Relaxed surfaces of CuNbTe2 (P21/m)

Miller indices refer to the conventional cell with roughly a = 6.8 Å, b = 3.8 Å, c = 7.3 Å, beta = 107.8°. A slab's termination, or an adsorbate's site, needn't be the most stable one. Unless it was free, the lattice is the bulk crystal's, which may come from another functional.

A (10-1) slab with H added as an adsorbate (8 Cu, 1 H, 8 Nb and 16 Te atoms), relaxed in r2SCAN with the first 16 atoms held:
33
Lattice="7.7134 0 0 0 8.2542 0 0 0 23.822" pbc="T T F"
Te 2.893 2.947 6.029
Te 6.749 2.947 6.029
Te 2.893 6.885 6.202
Te 6.749 6.885 6.202
Nb 0.964 4.801 6.898
Nb 4.821 4.801 6.898
Cu 2.893 0.851 7.645
Cu 6.749 0.851 7.645
Cu 0.964 7.459 7.929
Cu 4.821 7.459 7.929
Nb 2.893 3.503 8.822
Nb 6.749 3.503 8.822
Te 0.964 1.367 9.398
Te 4.821 1.367 9.398
Te 0.964 5.388 9.559
Te 4.821 5.388 9.559
Te 2.915 7.427 11.748
Te 6.727 7.427 11.748
Te 2.908 3.223 11.916
Te 6.733 3.223 11.916
Nb 0.964 1.069 12.485
Nb 4.821 1.053 12.498
Cu 2.883 5.376 13.406
Cu 6.759 5.376 13.406
Cu 0.964 3.726 13.624
Cu 4.821 3.733 13.685
H 0.964 7.905 13.668
Nb 2.818 8.03 14.424
Nb 6.824 8.03 14.424
Te 4.821 5.98 15.114
Te 0.964 5.843 15.18
Te 4.821 1.602 15.277
Te 0.964 1.722 15.326

A (10-1) slab with H added as an adsorbate (8 Cu, 1 H, 8 Nb and 16 Te atoms), relaxed in r2SCAN with the first 16 atoms held:
33
Lattice="7.7134 0 0 0 8.2542 0 0 0 23.822" pbc="T T F"
Te 2.893 2.947 6.029
Te 6.749 2.947 6.029
Te 2.893 6.885 6.202
Te 6.749 6.885 6.202
Nb 0.964 4.801 6.898
Nb 4.821 4.801 6.898
Cu 2.893 0.851 7.645
Cu 6.749 0.851 7.645
Cu 0.964 7.459 7.929
Cu 4.821 7.459 7.929
Nb 2.893 3.503 8.822
Nb 6.749 3.503 8.822
Te 0.964 1.367 9.398
Te 4.821 1.367 9.398
Te 0.964 5.388 9.559
Te 4.821 5.388 9.559
Te 2.892 7.445 11.763
Te 6.749 7.427 11.757
Te 2.892 3.205 11.929
Te 6.748 3.204 11.909
Nb 0.94 1.075 12.472
Nb 4.843 1.076 12.472
Cu 2.891 5.382 13.423
Cu 6.75 5.352 13.414
Cu 0.958 3.71 13.685
Cu 4.827 3.709 13.684
Nb 6.748 7.987 14.421
Nb 2.892 7.986 14.492
Te 0.942 5.897 15.164
Te 4.843 5.895 15.163
Te 0.954 1.596 15.268
Te 4.83 1.596 15.269
H 2.891 7.821 16.267

A (10-1) slab with NH2 added as an adsorbate (8 Cu, 2 H, 1 N, 8 Nb and 16 Te atoms), relaxed in r2SCAN with the first 16 atoms held:
35
Lattice="7.7134 0 0 0 8.2542 0 0 0 23.822" pbc="T T F"
Te 2.893 2.947 6.029
Te 6.749 2.947 6.029
Te 2.893 6.885 6.202
Te 6.749 6.885 6.202
Nb 0.964 4.801 6.898
Nb 4.821 4.801 6.898
Cu 2.893 0.851 7.645
Cu 6.749 0.851 7.645
Cu 0.964 7.459 7.929
Cu 4.821 7.459 7.929
Nb 2.893 3.503 8.822
Nb 6.749 3.503 8.822
Te 0.964 1.367 9.398
Te 4.821 1.367 9.398
Te 0.964 5.388 9.559
Te 4.821 5.388 9.559
Te 6.71 3.248 11.836
Te 6.765 7.38 11.751
Te 2.907 3.181 11.935
Te 2.901 7.507 11.99
Nb 0.837 1.068 12.534
Nb 5.007 1.092 12.501
Cu 6.657 5.361 13.373
Cu 0.923 3.732 13.504
Cu 2.857 5.365 13.47
Cu 4.801 3.732 13.698
Nb 6.825 8.016 14.412
Nb 2.468 7.937 14.793
Te 0.81 5.719 15.13
Te 4.821 1.582 15.177
Te 4.798 5.916 15.167
Te 0.792 1.808 15.272
N 2.665 7.946 16.802
H 3.278 7.302 17.289
H 2.282 0.348 17.468

A (10-1) slab (8 Cu, 8 Nb and 16 Te atoms), relaxed in r2SCAN with the first 16 atoms held:
32
Lattice="7.7134 0 0 0 8.2542 0 0 0 23.822" pbc="T T F"
Te 2.893 2.947 6.029
Te 6.749 2.947 6.029
Te 2.893 6.885 6.202
Te 6.749 6.885 6.202
Nb 0.964 4.801 6.898
Nb 4.821 4.801 6.898
Cu 2.893 0.851 7.645
Cu 6.749 0.851 7.645
Cu 0.964 7.459 7.929
Cu 4.821 7.459 7.929
Nb 2.893 3.503 8.822
Nb 6.749 3.503 8.822
Te 0.964 1.367 9.398
Te 4.821 1.367 9.398
Te 0.964 5.388 9.559
Te 4.821 5.388 9.559
Te 2.895 7.443 11.757
Te 6.752 7.442 11.758
Te 2.893 3.213 11.919
Te 6.75 3.212 11.919
Nb 0.968 1.073 12.492
Nb 4.825 1.073 12.493
Cu 2.891 5.376 13.391
Cu 6.747 5.374 13.393
Cu 0.96 3.731 13.675
Cu 4.821 3.724 13.675
Nb 2.884 8.032 14.417
Nb 6.74 8.032 14.418
Te 0.962 5.947 15.119
Te 4.818 5.945 15.118
Te 0.957 1.631 15.285
Te 4.813 1.633 15.288
